Relaxed structures: Zr2ZnGa3

One point defect at a time was put into Zr2ZnGa3: Zn-on-Ga antisite; Zr vacancy; O interstitial. The perfect cell has 24 atoms. Its lattice was held, and the atoms relaxed.

Zr2ZnGa3 (R-3m), relaxed in r2SCAN+rVV10:
{"group": "R-3m", "cell": {"a": 5.24, "c": 12.607}, "sites": [["Ga", "9d", 0, 0.5, 0.5], ["Zn", "3a", 0, 0, 0], ["Zr", "6c", 0, 0, 0.3751]]}

A neutral Zn-on-Ga antisite in Zr2ZnGa3 (R-3m), 24-atom cell, relaxed in r2SCAN:
{"group": "C2/m", "cell": {"a": 10.389, "b": 10.515, "c": 7.391, "beta": 90.98}, "sites": [["Ga", "2a", 0, 0, 0], ["Ga", "4f", 0.25, 0.25, 0.5], ["Ga", "8j", 0.1219, 0.3756, 0.7541], ["Ga", "8j", 0.125, 0.1251, 0.7499], ["Zn", "2b", 0, 0.5, 0], ["Zn", "4h", 0, 0.2502, 0.5], ["Zn", "4i", 0.2471, 0.5, 0.0026], ["Zr", "4i", 0.1253, 0, 0.3747], ["Zr", "4i", 0.1256, 0.5, 0.3769], ["Zr", "8j", 0.1254, 0.249, 0.1254]]}

A neutral Zn-on-Ga antisite in Zr2ZnGa3 (R-3m), 24-atom cell, relaxed in PBEsol:
{"group": "C2/m", "cell": {"a": 10.316, "b": 10.443, "c": 7.339, "beta": 90.99}, "sites": [["Ga", "2a", 0, 0, 0], ["Ga", "4f", 0.25, 0.25, 0.5], ["Ga", "8j", 0.1218, 0.3756, 0.7542], ["Ga", "8j", 0.125, 0.1251, 0.7498], ["Zn", "2b", 0, 0.5, 0], ["Zn", "4h", 0, 0.2502, 0.5], ["Zn", "4i", 0.2472, 0.5, 0.0026], ["Zr", "4i", 0.1253, 0, 0.3747], ["Zr", "4i", 0.1256, 0.5, 0.3769], ["Zr", "8j", 0.1254, 0.249, 0.1254]]}

A neutral Zn-on-Ga antisite in Zr2ZnGa3 (R-3m), 24-atom cell, relaxed in r2SCAN+rVV10:
{"group": "C2/m", "cell": {"a": 10.356, "b": 10.479, "c": 7.366, "beta": 90.96}, "sites": [["Ga", "2a", 0, 0, 0], ["Ga", "4f", 0.25, 0.25, 0.5], ["Ga", "8j", 0.1219, 0.3756, 0.7541], ["Ga", "8j", 0.125, 0.1251, 0.7499], ["Zn", "2b", 0, 0.5, 0], ["Zn", "4h", 0, 0.2502, 0.5], ["Zn", "4i", 0.2472, 0.5, 0.0025], ["Zr", "4i", 0.1253, 0, 0.3747], ["Zr", "4i", 0.1256, 0.5, 0.3768], ["Zr", "8j", 0.1254, 0.249, 0.1254]]}

A neutral Zr vacancy in Zr2ZnGa3 (R-3m), 24-atom cell, relaxed in r2SCAN:
{"group": "R3m", "cell": {"a": 10.515, "c": 12.645}, "sites": [["Ga", "9b", 0.0825, 0.165, 0.1676], ["Ga", "9b", 0.1673, 0.0837, 0.8366], ["Ga", "18c", 0.0787, 0.4113, 0.1641], ["Zn", "3a", 0, 0, 0.0019], ["Zn", "9b", 0.0015, 0.5007, 0.999], ["Zr", "3a", 0, 0, 0.3884], ["Zr", "9b", 0.0001, 0.5, 0.6246], ["Zr", "9b", 0.0107, 0.5053, 0.3722]]}

A neutral Zr vacancy in Zr2ZnGa3 (R-3m), 24-atom cell, relaxed in PBEsol:
{"group": "R3m", "cell": {"a": 10.443, "c": 12.556}, "sites": [["Ga", "9b", 0.0826, 0.1651, 0.1677], ["Ga", "9b", 0.1673, 0.0837, 0.8366], ["Ga", "18c", 0.0789, 0.4116, 0.1641], ["Zn", "3a", 0, 0, 0.002], ["Zn", "9b", 0.0012, 0.5006, 0.999], ["Zr", "3a", 0, 0, 0.388], ["Zr", "9b", 0.0002, 0.5001, 0.6246], ["Zr", "9b", 0.0104, 0.5052, 0.3722]]}

A neutral Zr vacancy in Zr2ZnGa3 (R-3m), 24-atom cell, relaxed in r2SCAN+rVV10:
{"group": "R3m", "cell": {"a": 10.479, "c": 12.607}, "sites": [["Ga", "9b", 0.0825, 0.165, 0.1676], ["Ga", "9b", 0.1673, 0.0836, 0.8364], ["Ga", "18c", 0.0789, 0.4115, 0.1642], ["Zn", "3a", 0, 0, 0.0019], ["Zn", "9b", 0.0015, 0.5007, 0.999], ["Zr", "3a", 0, 0, 0.3886], ["Zr", "9b", 0.0001, 0.5001, 0.6246], ["Zr", "9b", 0.0111, 0.5055, 0.3721]]}

A neutral O interstitial in Zr2ZnGa3 (R-3m), 24-atom cell, relaxed in r2SCAN:
25
Lattice="-5.2574 3.0354 -4.2152 5.2574 3.0354 -4.2152 0 -6.0708 -4.2152" pbc="T T T"
Ga -1.285 0.733 -10.54
Ga 1.336 0.704 -10.524
Zr 0.014 3.007 -9.013
Zr -2.532 -1.723 -8.928
Zr 2.695 -1.515 -8.922
Zn 0.296 -2.899 -8.364
Zn 2.627 1.51 -8.419
Zn 0.023 6.019 -8.419
Zr -0.013 -0.038 -7.875
Ga -1.283 2.26 -6.676
Ga -2.66 -0.056 -6.396
Ga 1.357 -2.287 -6.266
Ga 2.651 -0.015 -6.325
Ga 1.307 2.206 -6.302
Ga 3.938 2.269 -6.309
Ga -0.034 4.529 -6.302
Ga 0.072 -4.556 -6.231
Ga -1.25 -2.267 -6.231
Zr -0.098 0.132 -4.713
O -1.37 2.205 -4.724
Zn 2.576 -1.584 -4.275
Zr 0.018 -3.061 -3.683
Zr 2.62 1.472 -3.66
Zr -2.8 1.383 -3.536
Ga 1.281 -0.812 -2.181

A neutral O interstitial in Zr2ZnGa3 (R-3m), 24-atom cell, relaxed in PBEsol:
25
Lattice="-5.2214 3.0146 -4.1854 5.2214 3.0146 -4.1854 0 -6.0291 -4.1854" pbc="T T T"
Ga -1.275 0.729 -10.466
Ga 1.326 0.7 -10.449
Zr 0.014 2.987 -8.959
Zr -2.507 -1.728 -8.863
Zr 2.683 -1.501 -8.855
Zn 2.607 1.498 -8.359
Zn 0.021 5.977 -8.359
Zn 0.305 -2.874 -8.307
Zr -0.011 -0.037 -7.821
Ga -1.27 2.246 -6.645
Ga -2.638 -0.053 -6.348
Ga 2.635 -0.015 -6.281
Ga 1.294 2.186 -6.255
Ga 3.911 2.252 -6.264
Ga -0.04 4.496 -6.255
Ga 0.072 -4.524 -6.19
Ga -1.241 -2.251 -6.19
Ga 1.349 -2.271 -6.22
Zr -0.109 0.147 -4.677
O -1.367 2.189 -4.679
Zn 2.554 -1.576 -4.247
Zr 0.02 -3.038 -3.661
Zr 2.604 1.463 -3.635
Zr -2.793 1.366 -3.502
Ga 1.277 -0.804 -2.163

A neutral O interstitial in Zr2ZnGa3 (R-3m), 24-atom cell, relaxed in r2SCAN+rVV10:
25
Lattice="-5.2395 3.025 -4.2023 5.2395 3.025 -4.2023 0 -6.0501 -4.2023" pbc="T T T"
Ga -1.282 0.73 -10.507
Ga 1.33 0.704 -10.492
Zr 0.014 2.997 -8.986
Zr -2.525 -1.715 -8.901
Zr 2.685 -1.511 -8.895
Zn 2.618 1.503 -8.394
Zn 0.022 6 -8.394
Zn 0.297 -2.889 -8.338
Zr -0.011 -0.037 -7.852
Ga -1.278 2.252 -6.658
Ga -2.65 -0.054 -6.373
Ga 2.641 -0.016 -6.305
Ga 1.303 2.198 -6.283
Ga 3.925 2.259 -6.29
Ga -0.033 4.513 -6.283
Ga 0.069 -4.541 -6.214
Ga -1.248 -2.261 -6.214
Ga 1.351 -2.281 -6.244
Zr -0.097 0.13 -4.699
O -1.363 2.202 -4.711
Zn 2.566 -1.58 -4.261
Zr 0.018 -3.05 -3.673
Zr 2.613 1.468 -3.649
Zr -2.79 1.378 -3.525
Ga 1.279 -0.808 -2.171
